Relaxed structures: I-42m Zr3GeO8(001) on P-3m1 SrZn2As2(0001)

3 cells of Zr3GeO8(001) on 5 of SrZn2As2(0001), with [1-10] along [1-100]; the film is strained by +2.8% and −1.1% in the plane and −0.3% along its normal. The learned potential PET-MAD placed the film on the substrate, for up to three pairs of terminations. DFT then relaxed up to 6 Å on each side of the interface, with the rest of the substrate held and the rest of the film rigid, and the same atoms of each slab alone.

The interface (40 As, 12 Ge, 96 O, 20 Sr, 40 Zn and 36 Zr atoms), relaxed in r2SCAN+rVV10:
244
Lattice="0 7.2785 0 -10.5056 -3.6392 0 0 0 64" pbc="T T F"
Zn -8.405 -2.426 7.515
Zn -6.304 1.214 7.515
Zn -2.102 1.214 7.515
Zn -4.203 4.853 7.515
Zn -0.001 4.853 7.515
As -6.306 -1.214 7.863
As -8.407 2.425 7.863
As -4.205 2.425 7.863
As -0.003 2.425 7.863
As -2.104 6.065 7.863
Sr -8.404 0.004 9.969
Sr -4.202 0.004 9.969
Sr 0 0.004 9.969
Sr -6.303 3.643 9.969
Sr -2.101 3.643 9.969
As -8.405 -2.426 11.94
As -6.303 1.213 11.94
As -2.101 1.213 11.94
As -4.202 4.852 11.94
As 0 4.852 11.94
Zn -6.303 -1.213 12.66
Zn -8.405 2.426 12.66
Zn -4.202 2.426 12.66
Zn 0 2.426 12.66
Zn -2.101 6.065 12.66
Zn -8.405 -2.426 14.528
Zn -6.303 1.213 14.528
Zn -2.101 1.213 14.528
Zn -4.202 4.852 14.528
Zn 0 4.852 14.528
As -6.303 -1.213 15.249
As -8.405 2.426 15.249
As -4.202 2.426 15.249
As 0 2.426 15.249
As -2.101 6.065 15.249
Sr -8.405 0 17.218
Sr -4.202 0 17.218
Sr 0 0 17.218
Sr -6.303 3.639 17.218
Sr -2.101 3.639 17.218
As -8.405 -2.426 19.187
As -6.303 1.213 19.187
As -2.101 1.213 19.187
As -4.202 4.852 19.187
As 0 4.852 19.187
Zn -6.303 -1.213 19.907
Zn -8.405 2.426 19.907
Zn -4.202 2.426 19.907
Zn 0 2.426 19.907
Zn -2.101 6.065 19.907
Zn -8.405 -2.426 21.775
Zn -6.303 1.213 21.775
Zn -2.101 1.213 21.775
Zn -4.202 4.852 21.775
Zn 0 4.852 21.775
As -6.303 -1.213 22.495
As -8.405 2.426 22.495
As -4.202 2.426 22.495
As 0 2.426 22.495
As -2.101 6.065 22.495
Sr -8.405 0 24.465
Sr -4.202 0 24.465
Sr 0 0 24.465
Sr -6.303 3.639 24.465
Sr -2.101 3.639 24.465
As -8.405 -2.426 26.433
As -6.303 1.213 26.433
As -2.101 1.213 26.433
As -4.202 4.852 26.433
As 0 4.852 26.433
Zn -6.303 -1.213 27.154
Zn -8.405 2.426 27.154
Zn -4.202 2.426 27.154
Zn 0 2.426 27.154
Zn -2.101 6.065 27.154
Zn -8.405 -2.426 29.022
Zn -6.303 1.213 29.022
Zn -2.101 1.213 29.022
Zn -4.202 4.852 29.022
Zn 0 4.852 29.022
As -10.499 -1.223 29.741
As -6.309 -1.217 29.732
As -8.41 2.417 29.74
As -4.202 2.416 29.739
As -2.093 6.062 29.732
Sr -4.202 -0.05 31.691
Sr -8.417 -0.011 31.73
Sr -10.492 3.627 31.731
Sr -6.322 3.63 31.686
Sr -2.081 3.631 31.686
As -6.356 1.188 33.697
As -2.048 1.188 33.696
As -4.201 4.76 33.738
As -8.299 -2.429 33.818
As -0.105 4.849 33.82
Zn -4.2 2.331 33.995
Zn -10.386 -1.22 34.267
Zn -6.189 -1.21 34.28
Zn -8.519 2.418 34.268
Zn -2.211 6.068 34.281
O -9.707 -1.027 36.384
O -5.832 -1.03 36.397
O -9.193 2.61 36.383
O -2.564 6.25 36.398
O -6.031 2.739 36.48
O -2.363 2.737 36.479
Ge -4.198 -1.009 37.142
Ge -7.625 2.645 37.209
Ge -0.769 2.645 37.21
Zr -7.748 -1.048 37.297
Zr -0.646 6.23 37.297
Zr -4.197 2.679 37.369
O -4.2 0.562 38.043
O -7.666 1.038 38.061
O -0.726 1.038 38.06
O -7.716 4.223 38.106
O -0.683 4.223 38.108
O -4.197 4.731 38.101
O -9.081 -1 38.961
O -6.36 -1.006 38.964
O -9.816 2.638 38.961
O -5.561 2.65 39.036
O -2.829 2.649 39.035
O -2.031 6.274 38.965
Zr -9.464 -2.834 39.843
Zr -9.42 0.808 39.847
Zr -5.969 0.793 39.83
Zr -2.41 0.797 39.835
Zr -5.924 4.471 39.87
Zr -2.454 4.468 39.865
O -4.191 0.551 40.79
O -7.689 1.365 40.764
O -0.686 1.365 40.764
O -7.704 4.197 40.809
O -0.679 4.197 40.81
O -4.187 5.016 40.784
O -9.175 -0.804 41.564
O -6.206 -0.821 41.562
O -9.709 2.825 41.562
O -2.693 2.844 41.592
O -5.685 2.856 41.593
O -2.172 6.468 41.563
Ge -7.691 -0.838 42.526
Zr -4.188 -0.838 42.473
Zr -7.69 2.801 42.473
Ge -4.189 2.801 42.526
Zr -0.686 2.801 42.473
Ge -0.687 6.441 42.526
O -7.702 -2.392 43.421
O -7.686 0.715 43.422
O -0.682 0.715 43.422
O -4.2 1.248 43.421
O -4.184 4.354 43.422
O -0.698 4.887 43.421
O -9.821 -0.832 44.148
O -5.566 -0.844 44.149
O -2.817 -0.832 44.148
O -9.068 2.795 44.149
O -6.319 2.807 44.148
O -2.064 2.795 44.149
Zr -9.441 -2.656 45.062
Zr -9.441 0.982 45.074
Zr -5.94 0.983 45.062
Zr -2.437 0.982 45.074
Zr -5.939 4.621 45.074
Zr -2.438 4.622 45.062
O -7.697 -2.253 46.041
O -7.685 0.58 46.042
O -0.681 0.58 46.042
O -4.195 1.386 46.041
O -4.183 4.219 46.042
O -0.693 5.025 46.041
O -9.712 -0.826 46.763
O -5.669 -0.847 46.763
O -2.708 -0.826 46.763
O -9.171 2.792 46.763
O -6.21 2.813 46.763
O -2.168 2.792 46.763
Zr -7.69 -0.838 47.684
Ge -4.189 -0.838 47.737
Ge -7.691 2.801 47.737
Zr -4.188 2.801 47.684
Ge -0.687 2.801 47.737
Zr -0.686 6.44 47.684
O -4.184 0.715 48.634
O -7.702 1.248 48.632
O -0.698 1.248 48.632
O -7.686 4.354 48.634
O -0.682 4.354 48.634
O -4.2 4.887 48.632
O -9.068 -0.844 49.361
O -6.319 -0.832 49.359
O -9.821 2.807 49.359
O -5.566 2.795 49.361
O -2.817 2.807 49.359
O -2.064 6.434 49.361
Zr -9.441 -2.657 50.285
Zr -9.441 0.983 50.273
Zr -5.939 0.982 50.285
Zr -2.438 0.983 50.273
Zr -5.94 4.622 50.273
Zr -2.437 4.621 50.285
O -4.183 0.58 51.254
O -7.697 1.386 51.252
O -0.693 1.386 51.252
O -7.685 4.219 51.254
O -0.681 4.219 51.254
O -4.195 5.025 51.252
O -9.188 -0.844 51.989
O -6.19 -0.83 51.988
O -9.692 2.809 51.988
O -5.687 2.795 51.989
O -2.688 2.809 51.988
O -2.185 6.434 51.989
Ge -7.689 -0.838 52.935
Zr -4.187 -0.839 52.917
Zr -7.689 2.8 52.917
Ge -4.188 2.801 52.935
Zr -0.685 2.8 52.917
Ge -0.686 6.44 52.935
O -7.69 -2.398 53.799
O -7.696 0.724 53.801
O -0.692 0.724 53.801
O -4.188 1.241 53.799
O -4.194 4.363 53.801
O -0.686 4.88 53.799
O -9.791 -0.838 54.635
O -5.594 -0.837 54.637
O -2.788 -0.838 54.635
O -9.096 2.802 54.637
O -6.29 2.801 54.635
O -2.092 2.802 54.637
Zr -9.444 -2.658 55.488
Zr -9.444 0.982 55.486
Zr -5.942 0.982 55.488
Zr -2.44 0.982 55.486
Zr -5.942 4.622 55.486
Zr -2.44 4.621 55.488
O -7.693 -2.537 56.465
O -7.693 0.861 56.465
O -0.69 0.861 56.465
O -4.191 1.102 56.465
O -4.192 4.501 56.465
O -0.689 4.742 56.465

The strained slab of I-42m Zr3GeO8(001) alone (12 Ge, 96 O and 36 Zr atoms), relaxed in r2SCAN+rVV10:
144
Lattice="0 7.2785 0 -10.5056 -3.6392 0 0 0 33.6" pbc="T T F"
O -9.579 -0.664 6.771
O -5.835 -0.663 6.769
O -2.576 -0.664 6.77
O -9.337 2.977 6.769
O -6.078 2.976 6.771
O -2.333 2.976 6.77
Ge -4.205 -0.669 7.492
Ge -7.707 2.97 7.492
Ge -0.703 2.97 7.492
Zr -7.705 -0.66 7.705
Zr -4.204 2.979 7.705
Zr -0.702 6.618 7.705
O -4.207 0.902 8.418
O -7.711 1.401 8.416
O -0.707 1.401 8.416
O -7.709 4.541 8.418
O -0.705 4.542 8.418
O -4.209 5.04 8.416
O -9.052 -0.679 9.367
O -6.352 -0.679 9.371
O -2.048 -0.68 9.367
O -9.854 2.96 9.371
O -5.551 2.96 9.367
O -2.85 2.96 9.37
Zr -9.403 -2.491 10.212
Zr -5.901 1.148 10.212
Zr -9.459 1.155 10.212
Zr -2.455 1.155 10.212
Zr -5.957 4.794 10.212
Zr -2.399 4.787 10.212
O -4.18 0.562 11.129
O -7.682 4.202 11.129
O -0.678 4.201 11.129
O -7.681 1.375 11.165
O -0.677 1.375 11.165
O -4.179 5.014 11.165
O -9.169 -0.916 11.948
O -6.188 -0.92 11.949
O -9.69 2.718 11.949
O -5.667 2.724 11.948
O -2.686 2.719 11.949
O -2.166 6.363 11.948
Zr -4.176 -0.879 12.842
Zr -7.678 2.76 12.842
Zr -0.674 2.76 12.842
Ge -7.679 -0.879 12.896
Ge -4.177 2.76 12.896
Ge -0.675 6.399 12.896
O -7.69 -2.433 13.791
O -7.674 0.674 13.792
O -0.67 0.674 13.792
O -4.188 1.207 13.791
O -4.172 4.313 13.792
O -0.686 4.846 13.791
O -9.809 -0.874 14.518
O -5.554 -0.885 14.519
O -2.805 -0.874 14.518
O -9.056 2.754 14.519
O -6.307 2.766 14.518
O -2.052 2.754 14.519
Zr -9.429 -2.697 15.432
Zr -9.429 0.941 15.444
Zr -5.928 0.942 15.432
Zr -2.425 0.941 15.444
Zr -5.927 4.58 15.444
Zr -2.426 4.581 15.432
O -7.685 -2.294 16.411
O -7.673 0.539 16.412
O -0.669 0.539 16.412
O -4.183 1.345 16.411
O -4.171 4.178 16.412
O -0.681 4.984 16.411
O -9.7 -0.867 17.133
O -5.657 -0.888 17.133
O -2.696 -0.867 17.133
O -9.159 2.751 17.133
O -6.198 2.772 17.133
O -2.156 2.751 17.133
Zr -7.678 -0.879 18.054
Ge -4.177 -0.879 18.107
Ge -7.679 2.76 18.107
Zr -4.176 2.76 18.054
Ge -0.675 2.76 18.107
Zr -0.674 6.399 18.054
O -4.172 0.674 19.004
O -7.69 1.207 19.002
O -0.686 1.207 19.002
O -7.674 4.313 19.004
O -0.67 4.313 19.004
O -4.188 4.846 19.002
O -9.056 -0.885 19.73
O -6.307 -0.874 19.729
O -9.809 2.766 19.729
O -5.554 2.754 19.73
O -2.805 2.766 19.729
O -2.052 6.393 19.73
Zr -9.429 0.942 20.643
Zr -2.426 0.942 20.643
Zr -5.928 4.581 20.643
Zr -9.429 -2.698 20.655
Zr -5.927 0.941 20.655
Zr -2.425 4.58 20.655
O -4.171 0.539 21.623
O -7.685 1.345 21.622
O -0.681 1.345 21.622
O -7.673 4.178 21.623
O -0.669 4.178 21.623
O -4.183 4.984 21.622
O -9.177 -0.885 22.359
O -6.178 -0.871 22.358
O -9.68 2.768 22.358
O -5.675 2.754 22.359
O -2.676 2.768 22.358
O -2.173 6.393 22.359
Ge -7.677 -0.879 23.305
Zr -4.175 -0.88 23.287
Zr -7.677 2.759 23.287
Ge -4.176 2.76 23.305
Zr -0.673 2.759 23.287
Ge -0.674 6.399 23.305
O -7.678 -2.439 24.169
O -7.684 0.683 24.171
O -0.68 0.683 24.171
O -4.176 1.2 24.169
O -4.182 4.322 24.171
O -0.674 4.839 24.169
O -9.78 -0.879 25.005
O -5.582 -0.878 25.006
O -2.776 -0.879 25.005
O -9.084 2.761 25.006
O -6.278 2.76 25.005
O -2.08 2.761 25.006
Zr -9.432 -2.699 25.858
Zr -9.432 0.941 25.855
Zr -5.93 0.941 25.858
Zr -2.428 0.941 25.855
Zr -5.93 4.58 25.855
Zr -2.428 4.58 25.858
O -7.681 -2.578 26.835
O -7.681 0.82 26.835
O -0.678 0.82 26.835
O -4.179 1.061 26.835
O -4.18 4.46 26.835
O -0.677 4.701 26.835

The interface (40 As, 12 Ge, 96 O, 20 Sr, 40 Zn and 36 Zr atoms), relaxed in r2SCAN+rVV10:
244
Lattice="0 7.2785 0 -10.5056 -3.6392 0 0 0 64" pbc="T T F"
Zn -8.405 -2.426 7.725
Zn -6.304 1.214 7.725
Zn -2.102 1.214 7.725
Zn -4.203 4.853 7.725
Zn -0.001 4.853 7.725
As -6.306 -1.214 8.073
As -8.407 2.425 8.073
As -4.205 2.425 8.073
As -0.003 2.425 8.073
As -2.104 6.065 8.073
Sr -8.404 0.004 10.179
Sr -4.202 0.004 10.179
Sr 0 0.004 10.179
Sr -6.303 3.643 10.179
Sr -2.101 3.643 10.179
As -8.405 -2.426 12.15
As -6.303 1.213 12.15
As -2.101 1.213 12.15
As -4.202 4.852 12.15
As 0 4.852 12.15
Zn -6.303 -1.213 12.87
Zn -8.405 2.426 12.87
Zn -4.202 2.426 12.87
Zn 0 2.426 12.87
Zn -2.101 6.065 12.87
Zn -8.405 -2.426 14.739
Zn -6.303 1.213 14.739
Zn -2.101 1.213 14.739
Zn -4.202 4.852 14.739
Zn 0 4.852 14.739
As -6.303 -1.213 15.459
As -8.405 2.426 15.459
As -4.202 2.426 15.459
As 0 2.426 15.459
As -2.101 6.065 15.459
Sr -8.405 0 17.428
Sr -4.202 0 17.428
Sr 0 0 17.428
Sr -6.303 3.639 17.428
Sr -2.101 3.639 17.428
As -8.405 -2.426 19.397
As -6.303 1.213 19.397
As -2.101 1.213 19.397
As -4.202 4.852 19.397
As 0 4.852 19.397
Zn -6.303 -1.213 20.117
Zn -8.405 2.426 20.117
Zn -4.202 2.426 20.117
Zn 0 2.426 20.117
Zn -2.101 6.065 20.117
Zn -8.405 -2.426 21.985
Zn -6.303 1.213 21.985
Zn -2.101 1.213 21.985
Zn -4.202 4.852 21.985
Zn 0 4.852 21.985
As -6.303 -1.213 22.706
As -8.405 2.426 22.706
As -4.202 2.426 22.706
As 0 2.426 22.706
As -2.101 6.065 22.706
Sr -8.405 0 24.675
Sr -4.202 0 24.675
Sr 0 0 24.675
Sr -6.303 3.639 24.675
Sr -2.101 3.639 24.675
As -8.405 -2.426 26.644
As -6.303 1.213 26.644
As -2.101 1.213 26.644
As -4.202 4.852 26.644
As 0 4.852 26.644
Zn -6.303 -1.213 27.364
Zn -8.405 2.426 27.364
Zn -4.202 2.426 27.364
Zn 0 2.426 27.364
Zn -2.101 6.065 27.364
Zn -8.405 -2.426 29.232
Zn -6.303 1.213 29.232
Zn -2.101 1.213 29.232
Zn -4.202 4.852 29.232
Zn 0 4.852 29.232
As -6.311 -1.21 29.945
As -4.202 2.431 29.927
As -2.093 6.066 29.947
As -10.498 -1.226 29.962
As -8.413 2.413 29.96
Sr -4.203 0.046 31.871
Sr -6.317 3.626 31.881
Sr -2.094 3.623 31.892
Sr -8.414 -0.024 31.956
Sr -10.5 3.613 31.958
As -4.212 4.888 33.638
As -6.286 1.228 33.949
As -2.121 1.217 33.966
As -8.34 -2.466 34.052
As -0.075 4.818 34.072
Zn -10.498 -1.27 34.418
Zn -6.206 -1.183 34.375
Zn -8.413 2.369 34.416
Zn -2.212 6.085 34.371
Zn -4.21 2.707 34.667
O -2.7 3.032 36.232
O -5.748 3.091 36.223
O -5.784 -0.779 36.319
O -2.702 -0.831 36.309
O -10.082 -1.238 36.39
O -8.75 2.379 36.407
Zr -2.432 1.145 36.991
Zr -6.077 1.217 36.971
Zr -9.39 -3.091 37.096
Zr -9.551 0.56 37.126
Zr -2.513 4.72 37.273
Zr -5.947 4.771 37.279
O -0.735 0.454 37.93
O -4.256 1.292 37.904
O -7.811 -2.302 38.017
O -7.713 0.449 37.976
O -0.659 4.977 38.014
O -4.229 4.23 38.233
O -6.291 2.709 38.794
O -2.185 2.69 38.796
O -9.738 -0.755 38.926
O -9.237 2.871 38.914
O -2.724 6.298 38.938
O -5.742 -1.021 38.964
Zr -7.739 -0.871 39.749
Zr -4.238 2.709 39.718
Zr -0.728 6.409 39.74
Ge -7.731 2.758 39.83
Ge -0.743 2.758 39.83
Ge -4.227 -0.95 39.862
O -4.238 0.652 40.653
O -7.76 1.179 40.661
O -0.711 1.175 40.652
O -7.697 4.326 40.684
O -0.783 4.329 40.681
O -4.226 4.793 40.771
O -9.132 -0.897 41.439
O -9.848 2.744 41.434
O -5.635 2.728 41.389
O -2.835 2.728 41.39
O -6.374 -0.879 41.464
O -2.1 6.397 41.456
Zr -9.487 0.925 42.343
Zr -2.483 0.925 42.343
Zr -5.985 4.564 42.343
Zr -9.487 -2.715 42.355
Zr -5.985 0.924 42.355
Zr -2.483 4.563 42.355
O -4.229 0.522 43.323
O -7.743 1.328 43.322
O -0.739 1.328 43.322
O -7.731 4.161 43.323
O -0.727 4.161 43.323
O -4.241 4.967 43.322
O -9.217 -0.905 44.044
O -6.256 -0.884 44.044
O -5.715 2.734 44.044
O -9.758 2.755 44.044
O -2.754 2.755 44.044
O -2.213 6.374 44.044
Ge -7.736 -0.896 45.018
Zr -4.234 -0.896 44.965
Zr -7.736 2.743 44.965
Ge -4.234 2.743 45.018
Zr -0.732 2.743 44.965
Ge -0.733 6.382 45.018
O -7.748 -2.45 45.913
O -7.732 0.657 45.915
O -0.728 0.657 45.915
O -4.246 1.19 45.913
O -4.23 4.296 45.915
O -0.744 4.829 45.913
O -9.867 -0.89 46.641
O -5.612 -0.902 46.642
O -2.863 -0.89 46.641
O -9.114 2.737 46.642
O -6.365 2.749 46.641
O -2.11 2.737 46.642
Zr -9.487 -2.714 47.554
Zr -9.487 0.924 47.566
Zr -5.985 0.925 47.554
Zr -2.483 0.924 47.566
Zr -5.985 4.563 47.566
Zr -2.483 4.564 47.554
O -7.743 -2.311 48.533
O -7.731 0.522 48.535
O -0.727 0.522 48.535
O -4.241 1.328 48.533
O -4.229 4.161 48.535
O -0.739 4.967 48.533
O -9.758 -0.884 49.255
O -5.715 -0.905 49.255
O -2.754 -0.884 49.255
O -9.217 2.734 49.255
O -2.213 2.734 49.255
O -6.256 2.755 49.255
Zr -7.736 -0.896 50.176
Ge -4.234 -0.896 50.229
Ge -7.736 2.743 50.229
Zr -4.234 2.743 50.176
Ge -0.733 2.743 50.229
Zr -0.732 6.382 50.176
O -4.23 0.657 51.126
O -7.748 1.19 51.125
O -0.744 1.19 51.125
O -7.732 4.296 51.126
O -0.728 4.296 51.126
O -4.246 4.829 51.125
O -9.105 -0.898 51.882
O -6.373 -0.893 51.883
O -9.874 2.746 51.883
O -5.603 2.741 51.882
O -2.871 2.746 51.883
O -2.102 6.38 51.882
Zr -9.488 -2.716 52.785
Zr -9.488 0.923 52.782
Zr -5.986 0.924 52.785
Zr -2.485 0.923 52.782
Zr -5.986 4.563 52.782
Zr -2.484 4.563 52.785
O -4.236 0.494 53.694
O -7.738 1.36 53.691
O -0.734 1.36 53.691
O -7.737 4.134 53.694
O -0.734 4.134 53.694
O -4.236 5 53.691
O -9.246 -0.891 54.619
O -6.226 -0.89 54.621
O -9.728 2.749 54.621
O -5.745 2.749 54.619
O -2.724 2.749 54.621
O -2.243 6.388 54.619
Zr -4.235 -0.893 55.351
Zr -7.737 2.746 55.351
Zr -0.733 2.746 55.351
Ge -7.737 -0.892 55.605
Ge -4.235 2.748 55.605
Ge -0.733 6.387 55.605
O -7.736 -2.569 56.268
O -7.738 0.787 56.269
O -0.735 0.787 56.269
O -4.234 1.07 56.268
O -4.236 4.426 56.269
O -0.733 4.709 56.268

The strained slab of I-42m Zr3GeO8(001) alone (12 Ge, 96 O and 36 Zr atoms), relaxed in r2SCAN+rVV10:
144
Lattice="0 7.2785 0 -10.5056 -3.6392 0 0 0 33.6" pbc="T T F"
O -9.626 -1.455 6.797
O -5.926 -0.551 6.763
O -2.548 -0.537 6.764
O -9.37 2.185 6.796
O -6.367 3.103 6.845
O -2.105 3.118 6.846
Zr -9.627 0.369 7.679
Zr -6.122 1.277 7.689
Zr -2.351 1.291 7.687
Zr -9.364 4.007 7.679
Zr -5.995 4.957 7.688
Zr -2.484 4.97 7.689
O -4.237 1.463 8.429
O -4.239 4.312 8.505
O -7.817 0.492 8.573
O -0.664 0.494 8.579
O -7.746 -2.351 8.655
O -0.735 4.931 8.659
O -5.737 -0.886 9.438
O -2.743 -0.889 9.441
O -9.784 -0.818 9.504
O -6.245 2.603 9.492
O -2.232 2.604 9.494
O -9.201 2.819 9.503
Zr -7.755 -0.9 10.309
Zr -4.239 2.753 10.28
Zr -0.724 6.379 10.311
Ge -4.241 -0.899 10.387
Ge -7.722 2.736 10.456
Ge -0.756 2.736 10.459
O -4.238 0.686 11.21
O -4.243 4.797 11.225
O -7.767 1.157 11.277
O -0.714 1.158 11.28
O -7.698 4.311 11.286
O -0.778 4.311 11.289
O -9.126 -0.911 12.009
O -6.339 -0.893 11.997
O -9.856 2.732 12.01
O -5.618 2.735 12.003
O -2.86 2.739 12.003
O -2.138 6.381 11.998
Zr -9.488 -2.723 12.93
Zr -9.489 0.918 12.918
Zr -5.986 0.916 12.93
Zr -2.485 0.918 12.918
Zr -5.987 4.557 12.918
Zr -2.484 4.556 12.93
O -4.23 0.514 13.899
O -7.744 1.321 13.898
O -0.74 1.321 13.898
O -7.732 4.153 13.899
O -0.728 4.153 13.899
O -4.242 4.96 13.898
O -9.218 -0.912 14.62
O -6.257 -0.891 14.62
O -9.759 2.748 14.62
O -5.716 2.727 14.62
O -2.755 2.748 14.62
O -2.215 6.366 14.62
Zr -4.235 -0.904 15.541
Zr -7.737 2.736 15.541
Zr -0.733 2.736 15.541
Ge -7.738 -0.904 15.594
Ge -4.236 2.736 15.594
Ge -0.734 6.375 15.594
O -7.749 -2.457 16.489
O -7.733 0.649 16.49
O -0.729 0.649 16.49
O -4.247 1.182 16.489
O -4.231 4.289 16.49
O -0.746 4.821 16.489
O -9.868 -0.898 17.216
O -5.613 -0.91 17.217
O -2.864 -0.898 17.216
O -9.115 2.73 17.217
O -6.366 2.741 17.216
O -2.111 2.73 17.217
Zr -9.489 -2.722 18.13
Zr -9.488 0.916 18.142
Zr -5.987 0.918 18.13
Zr -2.484 0.916 18.142
Zr -5.986 4.556 18.142
Zr -2.485 4.557 18.13
O -7.744 -2.319 19.109
O -7.732 0.514 19.11
O -0.728 0.514 19.11
O -4.242 1.321 19.109
O -4.23 4.153 19.11
O -0.74 4.96 19.109
O -9.759 -0.891 19.831
O -5.716 -0.912 19.831
O -2.755 -0.891 19.831
O -9.218 2.727 19.831
O -6.257 2.748 19.831
O -2.215 2.727 19.831
Zr -7.737 -0.904 20.752
Ge -4.236 -0.904 20.805
Ge -7.738 2.736 20.805
Zr -4.235 2.736 20.752
Ge -0.734 2.736 20.805
Zr -0.733 6.375 20.752
O -4.231 0.649 21.702
O -7.749 1.182 21.7
O -0.746 1.182 21.7
O -7.733 4.289 21.702
O -0.729 4.289 21.702
O -4.247 4.822 21.7
O -9.107 -0.906 22.458
O -6.374 -0.9 22.459
O -9.876 2.739 22.459
O -5.605 2.733 22.458
O -2.872 2.739 22.459
O -2.103 6.373 22.458
Zr -9.489 -2.723 23.361
Zr -9.489 0.916 23.358
Zr -5.987 0.916 23.361
Zr -2.486 0.916 23.358
Zr -5.987 4.555 23.358
Zr -2.485 4.555 23.361
O -4.237 0.487 24.27
O -7.739 1.353 24.266
O -0.735 1.353 24.266
O -7.739 4.126 24.27
O -0.735 4.126 24.27
O -4.237 4.992 24.266
O -9.248 -0.898 25.195
O -6.227 -0.897 25.197
O -9.729 2.742 25.197
O -5.746 2.741 25.195
O -2.725 2.742 25.197
O -2.244 6.38 25.195
Zr -4.236 -0.901 25.927
Zr -7.738 2.738 25.927
Zr -0.734 2.739 25.927
Ge -7.738 -0.899 26.181
Ge -4.236 2.74 26.181
Ge -0.734 6.379 26.181
O -7.737 -2.577 26.843
O -7.739 0.779 26.845
O -0.736 0.779 26.845
O -4.236 1.062 26.843
O -4.237 4.418 26.845
O -0.734 4.702 26.843
